Relaxed structures from a DFT study of an O vacancy in a stack of amorphous HfO2 between TiN(001) electrodes

They can include metastable forms and reference structures, such as a clean host or a free molecule. Learned potentials proposed many of the starting structures, and made any amorphous part.

A periodic cell (Hf53N65O105Ti65), relaxed in r2SCAN:
288
Lattice="10.79 0 0 0 10.79 0 -0.3902 -0.1193 27.2244" pbc="T T T"
Ti 2.413 0.706 0.049
Ti 5.708 5.711 0.032
N 1.159 6.929 0.036
N 9.437 8.635 0.001
N 0.333 0.302 0.065
N 4.49 1.149 0.054
Ti 6.549 1.666 0.072
N 8.638 1.979 0.066
Ti 10.701 2.3 0.093
Ti 8.171 4.059 0.065
Ti 1.633 4.914 0.057
N 7.784 6.14 0.054
Ti 9.862 6.546 0.089
Ti 3.25 7.331 0.055
Ti 7.33 8.129 0.071
Ti 0.761 9.03 0.105
Ti 4.88 9.87 0.08
Ti 9.083 10.761 0.117
N 2.412 0.726 2.136
Ti 4.489 1.141 2.13
N 6.555 1.567 2.143
N 10.713 2.383 2.131
Ti 2.011 2.79 2.102
N 4.068 3.221 2.092
Ti 6.133 3.626 2.094
N 8.213 4.052 2.131
Ti 10.303 4.467 2.092
N 1.585 4.868 2.113
Ti 3.637 5.297 2.092
N 5.722 5.708 2.098
Ti 7.795 6.131 2.147
N 9.874 6.537 2.147
Ti 1.163 6.936 2.149
N 3.241 7.363 2.118
Ti 5.324 7.787 2.137
N 7.382 8.204 2.129
Ti 9.454 8.606 2.086
Ti 2.829 9.441 2.061
N 4.894 9.86 2.145
Ti 6.955 10.297 2.079
Ti 0.334 0.321 2.167
Ti 8.633 1.977 2.151
N 0.75 9.025 2.16
N 9.049 10.697 2.159
Ti 10.71 2.383 4.228
N 1.996 2.802 4.226
Ti 4.066 3.225 4.217
N 6.139 3.634 4.219
Ti 8.217 4.048 4.225
N 10.299 4.463 4.225
Ti 1.592 4.874 4.211
N 3.652 5.292 4.229
Ti 5.717 5.71 4.226
N 7.807 6.126 4.246
N 1.165 6.953 4.236
Ti 3.237 7.381 4.232
N 5.319 7.785 4.226
Ti 7.399 8.214 4.247
N 2.827 9.445 4.245
N 0.335 0.313 4.274
Ti 2.415 0.717 4.268
N 4.482 1.146 4.253
Ti 6.56 1.547 4.26
N 8.634 1.97 4.263
Ti 9.881 6.546 4.259
N 9.465 8.615 4.258
Ti 0.747 9.04 4.253
Ti 4.901 9.854 4.255
N 6.974 10.273 4.251
Ti 9.046 10.682 4.286
Ti 1.979 2.801 6.345
N 4.065 3.217 6.33
Ti 6.153 3.623 6.334
N 8.225 4.043 6.315
Ti 10.31 4.467 6.336
N 5.737 5.708 6.317
Ti 1.15 6.96 6.319
N 3.246 7.371 6.321
Ti 5.341 7.793 6.314
Ti 0.326 0.323 6.385
N 2.399 0.747 6.367
Ti 4.479 1.168 6.399
N 6.561 1.55 6.355
Ti 8.627 1.967 6.38
N -0.084 2.389 6.378
N 1.584 4.881 6.367
Ti 3.67 5.273 6.378
Ti 7.812 6.111 6.354
N 9.886 6.533 6.368
N 7.407 8.196 6.373
Ti 9.484 8.602 6.41
N 0.746 9.036 6.361
Ti 2.812 9.462 6.424
N 4.903 9.864 6.363
Ti 6.981 10.264 6.407
N 9.048 10.681 6.403
Ti 8.239 3.999 8.342
Ti 3.257 7.345 8.295
Ti 2.351 0.783 8.423
Ti 6.542 1.547 8.41
Ti 4.068 3.301 8.4
N 6.136 3.623 8.394
N 10.311 4.461 8.441
Ti 5.761 5.737 8.379
Ti 9.954 6.484 8.447
N 1.179 6.969 8.424
N 5.327 7.782 8.422
Ti 0.734 8.996 8.414
Ti 4.957 9.794 8.409
Ti -0.06 2.459 8.502
N 1.98 2.83 8.45
Ti 1.533 4.882 8.498
N 3.666 5.34 8.529
N 7.832 6.066 8.533
Ti 7.396 8.186 8.464
N 2.842 9.419 8.547
Ti 9.036 10.693 8.49
N 0.333 0.337 8.569
N 4.455 1.177 8.552
N 8.586 1.986 8.602
N 9.507 8.593 8.596
N 6.972 10.233 8.604
O 5.786 5.736 10.437
O 10.488 2.33 10.491
O 7.619 8.112 10.494
O 0.748 9.216 10.53
O 2.443 0.581 10.636
O 6.544 1.331 10.589
O 4.084 3.357 10.589
O 1.712 5.192 10.571
O 9.813 6.419 10.607
O 4.799 10.062 10.641
Hf 4.452 1.428 10.709
Hf 3.804 5.353 10.716
Hf 7.74 5.663 10.714
Hf 2.837 9.264 10.664
O 9.028 10.673 10.655
Hf 8.427 2.28 10.905
O 3.437 7.398 11.138
Hf 9.665 8.465 11.115
Hf 0.325 0.566 11.191
Hf 6.789 9.906 11.239
O 7.543 3.785 11.974
Hf 0.591 5.636 12.155
O 5.697 8.515 12.544
O 8.329 9.098 12.62
O 9.5 1.686 12.743
O 7.797 6.29 12.704
O 10.526 7.467 12.72
O 1.259 1.401 12.795
O 4.149 1.679 12.776
O 4.218 5.435 12.805
O 2.615 9.298 12.825
O -0.121 9.999 12.793
O 6.908 0.312 12.964
O 10.052 4.424 12.995
O 1.891 4.028 13.065
Hf 3.962 7.514 13.266
O 1.876 6.633 13.527
Hf 2.773 0.469 13.741
Hf 3.784 3.633 13.71
Hf 8.947 -0.016 13.764
Hf 7.893 4.603 13.774
Hf 7.172 7.869 13.8
Hf 0.379 2.894 13.947
Hf 0.794 8.517 14.11
O 5.471 7.178 14.663
O 4.394 10.279 14.732
Hf 6.073 0.693 14.813
O 2.429 2.219 14.846
O 6.269 4.678 14.91
O 7.378 9.469 15.026
O 7.989 1.314 15.092
O 4.994 2.347 15.143
O 2.933 7.909 15.18
O 1.733 10.179 15.168
O 8.966 3.897 15.33
O 8.146 6.519 15.346
O 9.927 9.594 15.259
O -0.136 1.543 15.44
O 0.596 4.628 15.458
O 3.453 4.56 15.493
Hf 2.033 6.011 15.607
O 0.265 7.168 15.768
Hf 6.185 6.131 16.31
Hf 9.754 5.514 16.404
Hf 3.738 9.396 16.453
Hf 8.995 2.314 16.615
Hf 3.537 2.612 16.612
Hf 0.372 10.641 16.622
O 6.216 -0.036 16.763
Hf 8.019 9.598 16.961
O 3.285 0.668 17.078
O 4.801 7.742 17.1
O 9.293 0.435 17.345
O 7.348 2.419 17.678
O 10.176 3.642 17.686
O 7.654 5.255 17.671
O 2.08 6.386 17.684
O 1.957 9.295 17.7
O 5.002 5.162 17.765
O 7.264 7.868 17.862
O 2.355 3.6 17.981
O 10.105 9.121 17.972
O 0.999 1.095 18.105
O 4.929 2.501 18.051
O 10.044 6.421 18.268
Hf 0.78 7.764 18.541
O 4.475 9.862 18.48
Hf 5.952 0.82 18.691
Hf 6.383 3.852 18.689
Hf 3.281 5.229 18.939
O 7.582 10.416 18.866
Hf 2.664 0.103 19.046
Hf 5.384 8.082 19.033
Hf 0.67 2.883 19.105
Hf 8.302 6.513 19.399
Hf 9.516 10.387 19.616
O 9.732 1.6 19.783
O 3.79 7.041 19.922
O 6.823 2.118 20.087
O 6.368 6.614 20.079
O 0.708 10.026 20.089
O 4.43 0.999 20.193
O 4.691 4.222 20.218
O 7.629 4.541 20.219
O 8.651 8.469 20.193
O 1.947 1.634 20.406
O 2.064 4.369 20.398
O 1.141 7.094 20.398
O 10.343 3.822 20.543
O 5.954 9.334 20.599
O 3.052 9.64 20.756
Hf 8.534 2.809 20.867
O 9.357 6.245 21.196
Hf 3.429 2.844 21.483
Hf 0.441 5.36 21.505
Hf 5.742 5.367 21.681
Hf 1.508 -0.025 21.832
Hf 2.786 7.637 21.765
Hf 7.652 9.054 21.844
Hf 4.717 10.432 21.805
O 9.069 10.611 21.782
O 3.29 0.955 22.546
O 6.654 7.232 22.639
O 4.971 3.504 22.691
O 4.165 6.169 22.659
O 8.422 2.361 22.773
O 1.716 6.233 22.827
O 4.271 8.665 22.778
O 2.217 3.54 22.947
O 1.71 9.113 22.92
O 0.543 1.202 23.047
O 7.093 4.77 23
O 6.439 10.371 22.953
O 10.078 4.8 23.116
Hf 8.547 6.193 23.068
O 8.991 8.201 23.107
Hf 9.442 0.992 23.6
Hf 2.959 5.232 24.304
Hf 5.174 7.555 24.305
Hf 5.94 3.591 24.604
Hf 1.732 2.383 24.673
O 5.131 5.554 24.982
O 3.09 7.253 24.987
Hf 2.329 9.273 24.975
O 8.57 10.515 24.955
O 6.122 1.612 25.067
O 10.357 2.3 25.058
O 3.618 3.306 25.093
Hf 9.85 4.316 25.111
O 9.262 6.386 25.057
O 6.945 8.275 25.119
Hf 9.213 8.469 25.124
O 4.551 9.537 25.128
Hf 6.402 10.444 25.071
O 2.136 0.501 25.165
O 7.865 3.893 25.238
O 1.201 4.56 25.152
O 0.344 8.929 25.218
N 1.616 2.635 27.068
N 5.737 3.556 27.062
N 2.441 9.292 27.138
Ti 3.689 3.09 27.213
N 9.912 4.332 27.212
N 3.252 5.179 27.177
N 4.928 7.653 27.204
N 6.575 10.206 27.184

A periodic cell (Hf53N65O105Ti65), relaxed in r2SCAN:
288
Lattice="10.79 0 0 0 10.79 0 -0.3902 -0.1193 27.2244" pbc="T T T"
Ti 2.405 0.724 0.048
Ti 5.7 5.729 0.036
N 1.152 6.947 0.04
N 9.43 8.654 0
N 0.325 0.322 0.069
N 4.481 1.169 0.059
Ti 6.54 1.685 0.076
N 8.63 1.998 0.072
Ti 10.695 2.321 0.095
Ti 8.165 4.076 0.068
Ti 1.625 4.931 0.06
N 7.776 6.159 0.055
Ti 9.854 6.563 0.091
Ti 3.243 7.348 0.055
Ti 7.32 8.148 0.07
Ti 0.755 9.048 0.105
Ti 4.869 9.887 0.082
Ti 9.076 10.781 0.12
N 2.405 0.746 2.14
Ti 4.481 1.161 2.135
N 6.548 1.588 2.148
N 10.706 2.403 2.139
Ti 2.004 2.81 2.107
N 4.061 3.241 2.098
Ti 6.127 3.645 2.102
N 8.206 4.072 2.139
Ti 10.296 4.486 2.097
N 1.577 4.887 2.118
Ti 3.63 5.315 2.1
N 5.714 5.728 2.101
Ti 7.788 6.151 2.145
N 9.867 6.557 2.148
N 3.234 7.383 2.12
Ti 5.317 7.808 2.139
N 7.375 8.225 2.13
Ti 9.447 8.627 2.089
Ti 2.822 9.462 2.065
N 4.887 9.881 2.147
Ti 6.949 10.319 2.082
Ti 0.327 0.343 2.17
Ti 8.627 1.997 2.154
Ti 1.156 6.956 2.15
N 0.744 9.046 2.161
N 9.042 10.718 2.162
Ti 10.701 2.406 4.242
N 1.989 2.824 4.234
Ti 4.06 3.245 4.231
N 6.133 3.655 4.227
Ti 8.211 4.069 4.233
N 10.291 4.485 4.235
Ti 1.585 4.894 4.217
N 3.645 5.313 4.234
Ti 5.711 5.731 4.229
N 7.801 6.146 4.245
N 1.159 6.975 4.237
Ti 3.23 7.401 4.237
N 5.312 7.807 4.228
Ti 7.395 8.237 4.249
N 2.822 9.468 4.249
N 0.33 0.337 4.281
Ti 2.409 0.739 4.277
N 4.477 1.167 4.26
Ti 6.557 1.57 4.268
N 8.628 1.994 4.277
Ti 9.876 6.565 4.261
N 9.461 8.638 4.255
Ti 0.743 9.062 4.255
Ti 4.895 9.878 4.256
N 6.969 10.297 4.253
Ti 9.041 10.707 4.289
N 4.059 3.239 6.344
Ti 6.15 3.646 6.341
N 8.217 4.065 6.34
N 5.727 5.729 6.316
Ti 1.149 6.98 6.319
N 3.241 7.394 6.328
Ti 5.333 7.817 6.317
Ti 0.328 0.35 6.396
N 2.398 0.769 6.379
Ti 4.473 1.19 6.404
N 6.557 1.576 6.37
Ti 8.624 1.999 6.406
N -0.091 2.413 6.396
Ti 1.969 2.824 6.358
Ti 10.297 4.486 6.353
N 1.576 4.902 6.375
Ti 3.662 5.295 6.378
Ti 7.805 6.13 6.364
N 9.882 6.558 6.364
N 7.402 8.224 6.353
Ti 9.484 8.633 6.4
N 0.746 9.06 6.363
Ti 2.816 9.485 6.428
N 4.901 9.889 6.367
Ti 6.975 10.292 6.409
N 9.046 10.71 6.408
Ti 3.251 7.361 8.307
Ti 2.368 0.804 8.437
Ti 6.54 1.571 8.428
Ti 4.061 3.31 8.413
N 6.131 3.651 8.399
Ti 8.207 4.02 8.402
Ti 5.714 5.747 8.373
Ti 9.97 6.526 8.437
N 1.178 6.995 8.42
N 5.324 7.809 8.42
Ti 7.4 8.232 8.414
Ti 0.738 9.024 8.413
Ti 4.957 9.825 8.414
Ti -0.069 2.484 8.513
N 1.973 2.849 8.466
N 10.298 4.489 8.46
Ti 1.537 4.91 8.51
N 7.815 6.12 8.48
Ti 9.036 10.71 8.495
N 0.341 0.359 8.591
N 4.46 1.198 8.58
N 3.651 5.353 8.557
N 9.508 8.626 8.566
N 2.849 9.436 8.561
N 6.974 10.26 8.601
N 8.58 2.009 8.658
O 5.744 5.744 10.428
O 10.464 2.318 10.52
O 7.652 8.136 10.484
O 0.781 9.222 10.527
O 2.474 0.595 10.647
O 6.562 1.336 10.611
O 4.088 3.353 10.587
O 1.695 5.242 10.556
Hf 7.694 5.967 10.601
O 9.821 6.492 10.583
Hf 2.874 9.265 10.697
O 4.823 10.072 10.655
O 9.034 10.681 10.661
Hf 4.467 1.442 10.783
Hf 3.769 5.337 10.794
Hf 8.44 2.214 10.981
O 3.465 7.401 11.141
Hf 0.369 0.556 11.175
Hf 9.738 8.492 11.181
Hf 6.814 9.907 11.253
Hf 0.529 5.552 12.152
O 5.742 8.504 12.547
O 7.66 6.176 12.636
O 8.358 9.063 12.635
O 1.267 1.378 12.785
O 9.458 1.675 12.772
O 4.297 5.473 12.837
O 10.488 7.419 12.788
O 2.621 9.282 12.829
O -0.1 9.968 12.763
O 4.288 1.632 12.857
O 6.686 3.356 12.851
O 9.81 4.357 12.915
O 6.99 0.274 12.952
O 1.594 4.069 12.993
Hf 3.996 7.555 13.29
O 1.876 6.61 13.493
Hf 9.002 -0.054 13.823
Hf 2.778 0.559 13.808
Hf 4.869 3.728 13.822
Hf 7.914 4.561 13.81
Hf 7.223 7.8 13.787
Hf 0.339 2.881 13.911
Hf 0.856 8.464 14.126
O 5.523 7.188 14.693
O 4.384 10.194 14.7
Hf 6.073 0.558 14.755
O 2.272 2.072 14.992
O 6.195 4.689 15.023
O 7.385 9.401 15.018
O 7.964 1.142 15.198
O 2.961 7.835 15.177
O 9.965 9.486 15.25
O 1.767 10.109 15.19
O 5.074 2.224 15.265
O 8.171 6.421 15.272
O 10.541 1.386 15.375
O 8.922 3.804 15.37
O 3.539 4.438 15.404
O 0.556 4.552 15.43
Hf 2.088 5.847 15.467
O 0.339 7.091 15.864
Hf 9.758 5.43 16.416
Hf 6.205 6.252 16.427
Hf 3.754 9.379 16.463
Hf 8.995 2.225 16.641
Hf 3.465 2.605 16.561
Hf 0.374 10.568 16.611
O 6.117 10.626 16.743
Hf 7.963 9.596 16.968
O 3.371 0.627 17.121
O 4.828 7.744 17.125
O 9.306 0.349 17.411
O 7.308 2.364 17.636
O 2.187 6.296 17.576
O 10.171 3.587 17.673
O 7.669 5.228 17.66
O 1.963 9.262 17.705
O 5.035 5.211 17.795
O 7.273 7.801 17.806
O 1.023 1.083 18.047
O 2.333 3.593 17.967
O 10.132 9.041 17.979
O 4.883 2.549 18.054
O 10.044 6.311 18.272
Hf 0.816 7.621 18.358
O 4.448 9.809 18.534
Hf 5.872 0.822 18.63
Hf 6.385 3.825 18.669
O 7.503 10.388 18.848
Hf 3.288 5.202 18.928
Hf 2.646 0.076 19.043
Hf 0.672 2.845 19.098
Hf 5.38 8.07 19.082
Hf 8.319 6.479 19.406
Hf 9.512 10.337 19.58
O 9.716 1.572 19.734
O 3.808 7.027 19.93
O 6.802 2.101 20.046
O 6.396 6.599 20.098
O 0.68 10.113 20.116
O 4.423 0.98 20.188
O 4.703 4.217 20.227
O 7.655 4.513 20.196
O 8.609 8.464 20.185
O 1.168 7.044 20.276
O 1.952 1.639 20.393
O 2.078 4.345 20.399
O 10.347 3.784 20.545
O 5.93 9.294 20.647
Hf 8.522 2.765 20.833
O 3.025 9.639 20.771
O 9.373 6.246 21.186
Hf 3.424 2.853 21.476
Hf 0.443 5.343 21.475
Hf 5.726 5.372 21.687
Hf 2.76 7.65 21.738
Hf 1.491 -0.003 21.839
Hf 4.698 10.436 21.81
O 9.04 10.627 21.782
Hf 7.642 9.069 21.852
O 3.281 0.973 22.548
O 4.959 3.519 22.701
O 4.146 6.181 22.652
O 6.639 7.245 22.66
O 8.404 2.375 22.758
O 1.693 6.253 22.794
O 4.228 8.673 22.794
O 2.209 3.558 22.945
O 1.675 9.121 22.918
O 0.525 1.234 23.045
O 7.086 4.784 23.001
O 6.416 10.383 22.961
O 10.081 4.81 23.112
Hf 8.549 6.196 23.059
O 8.988 8.205 23.103
Hf 9.423 1.01 23.589
Hf 2.95 5.243 24.285
Hf 5.166 7.568 24.3
Hf 5.935 3.608 24.603
Hf 1.719 2.397 24.666
O 5.117 5.569 24.98
O 3.071 7.261 24.99
Hf 2.32 9.282 24.957
O 8.56 10.53 24.951
O 6.114 1.63 25.076
O 10.347 2.316 25.062
O 3.604 3.325 25.098
Hf 9.846 4.332 25.107
O 9.251 6.4 25.053
O 6.936 8.296 25.125
Hf 9.203 8.484 25.119
O 4.54 9.553 25.134
Hf 6.39 10.461 25.072
O 2.124 0.515 25.162
O 7.859 3.909 25.241
O 1.195 4.578 25.152
O 0.335 8.944 25.223
N 1.608 2.653 27.075
N 5.73 3.575 27.068
N 2.432 9.31 27.134
Ti 3.679 3.109 27.213
N 9.904 4.351 27.213
N 3.245 5.196 27.191
N 4.919 7.67 27.206
N 6.566 10.226 27.188
